Relaxed surfaces of ScHf6N8 (Fm-3m)

Miller indices refer to the conventional cell with roughly a = 9.0 Å. A slab's termination, or an adsorbate's site, needn't be the most stable one. Unless it was free, the lattice is the bulk crystal's, which may come from another functional.

A (100) slab (12 Hf, 16 N and 2 Sc atoms), relaxed in RPBE with the first 15 atoms held:
30
Lattice="6.4102 0 0 0 6.4102 0 0 0 21.8648" pbc="T T F"
Sc 0 0 6.252
Hf 3.205 0 6.344
N 1.529 1.529 6.343
N 4.881 1.529 6.343
Hf 0 3.205 6.344
N 1.529 4.881 6.343
N 4.881 4.881 6.343
N 0 0 8.451
N 3.205 0 8.516
Hf 1.603 1.603 8.516
Hf 4.808 1.603 8.516
N 0 3.205 8.516
Hf 1.603 4.808 8.516
Hf 4.808 4.808 8.516
N 3.205 3.205 8.582
Hf 3.205 0 10.786
Hf 0 3.205 10.786
Sc 3.205 3.205 10.761
N 1.642 1.642 10.854
N 4.768 1.642 10.854
N 1.642 4.768 10.854
N 4.768 4.768 10.854
Hf 1.579 1.579 12.937
Hf 4.831 1.579 12.937
Hf 1.579 4.831 12.937
Hf 4.831 4.831 12.937
N 3.205 0 13.103
N 0 3.205 13.103
N 3.205 3.205 13.124
N 0 0 13.286

A (100) slab with H added as an adsorbate (1 H, 12 Hf, 16 N and 2 Sc atoms), relaxed in RPBE with the first 15 atoms held:
31
Lattice="6.4102 0 0 0 6.4102 0 0 0 21.8648" pbc="T T F"
N 0 0 6.133
N 3.205 0 6.281
N 0 3.205 6.281
N 3.205 3.205 6.279
Hf 1.577 1.577 6.47
Hf 4.833 1.577 6.47
Hf 1.577 4.833 6.47
Hf 4.833 4.833 6.47
Hf 3.205 0 8.582
N 1.649 1.649 8.582
N 4.761 1.649 8.582
Hf 0 3.205 8.582
Sc 3.205 3.205 8.582
N 1.649 4.761 8.582
N 4.761 4.761 8.582
Hf 4.805 1.605 10.785
N 3.213 3.197 10.752
Hf 1.593 4.817 10.79
Hf 1.606 1.599 10.854
N 0.008 3.208 10.937
Hf 4.811 4.804 10.854
N 3.202 6.402 10.937
N 6.388 0.022 10.953
Sc 6.383 0.027 13.14
N 1.532 1.522 13.075
Hf 0.128 3.269 13.051
N 1.52 4.89 13.09
N 4.888 4.878 13.075
Hf 3.141 6.282 13.051
N 4.832 1.578 13.188
H 4.13 2.28 13.466

A (100) slab with S added as an adsorbate (12 Hf, 16 N, 1 S and 2 Sc atoms), relaxed in RPBE with the first 15 atoms held:
31
Lattice="6.4102 0 0 0 6.4102 0 0 0 21.8648" pbc="T T F"
N 0 0 6.133
N 3.205 0 6.281
N 0 3.205 6.281
N 3.205 3.205 6.279
Hf 1.577 1.577 6.47
Hf 4.833 1.577 6.47
Hf 1.577 4.833 6.47
Hf 4.833 4.833 6.47
Hf 3.205 0 8.582
N 1.649 1.649 8.582
N 4.761 1.649 8.582
Hf 0 3.205 8.582
Sc 3.205 3.205 8.582
N 1.649 4.761 8.582
N 4.761 4.761 8.582
N 3.199 3.211 10.732
Hf 1.588 4.821 10.8
N 6.401 0.008 10.924
Hf 1.6 1.598 10.881
Hf 4.815 1.596 10.873
Hf 4.813 4.809 10.882
N 3.202 6.403 10.95
N 0.005 3.207 10.95
N 1.517 1.528 13.04
N 4.811 1.593 12.957
N 4.878 4.896 13.041
Hf 0.116 3.248 13.124
N 1.524 4.882 13.095
Hf 3.157 6.292 13.117
Sc 6.401 0.007 13.204
S 4.873 1.565 14.701

A (100) slab with S added as an adsorbate (12 Hf, 16 N, 1 S and 2 Sc atoms), relaxed in RPBE with the first 15 atoms held:
31
Lattice="6.4102 0 0 0 6.4102 0 0 0 21.8648" pbc="T T F"
Sc 0 0 6.252
Hf 3.205 0 6.344
N 1.529 1.529 6.343
N 4.881 1.529 6.343
Hf 0 3.205 6.344
N 1.529 4.881 6.343
N 4.881 4.881 6.343
N 0 0 8.451
N 3.205 0 8.516
Hf 1.603 1.603 8.516
Hf 4.808 1.603 8.516
N 0 3.205 8.516
Hf 1.603 4.808 8.516
Hf 4.808 4.808 8.516
N 3.205 3.205 8.582
Hf 3.205 0.084 10.79
Hf 0 3.114 10.811
Sc 3.205 3.201 10.816
N 1.618 4.77 10.826
N 4.792 4.77 10.826
N 1.658 1.654 10.894
N 4.753 1.654 10.894
Hf 1.592 4.86 12.904
Hf 4.818 4.86 12.904
N 3.205 6.329 12.926
N 3.205 3.39 12.971
N 0 3.196 13.106
Hf 1.625 1.6 13.248
Hf 4.785 1.6 13.248
N 0 0.039 13.336
S 3.205 1.597 15.261

A (100) slab with S added as an adsorbate (12 Hf, 16 N, 1 S and 2 Sc atoms), relaxed in RPBE with the first 15 atoms held:
31
Lattice="6.4102 0 0 0 6.4102 0 0 0 21.8648" pbc="T T F"
Sc 0 0 6.252
Hf 3.205 0 6.344
N 1.529 1.529 6.343
N 4.881 1.529 6.343
Hf 0 3.205 6.344
N 1.529 4.881 6.343
N 4.881 4.881 6.343
N 0 0 8.451
N 3.205 0 8.516
Hf 1.603 1.603 8.516
Hf 4.808 1.603 8.516
N 0 3.205 8.516
Hf 1.603 4.808 8.516
Hf 4.808 4.808 8.516
N 3.205 3.205 8.582
Hf 3.128 0.053 10.81
N 1.659 1.659 10.766
Hf 0.053 3.128 10.81
Sc 3.19 3.19 10.824
N 4.763 1.632 10.882
N 1.632 4.763 10.882
N 4.76 4.76 10.852
Hf 4.826 4.826 12.927
Hf 4.855 1.562 12.997
N 6.398 3.213 13.044
Hf 1.562 4.855 12.997
N 3.213 6.398 13.044
N 3.256 3.256 13.075
N 6.379 6.379 13.271
Hf 1.624 1.624 13.51
S 1.806 1.806 15.774
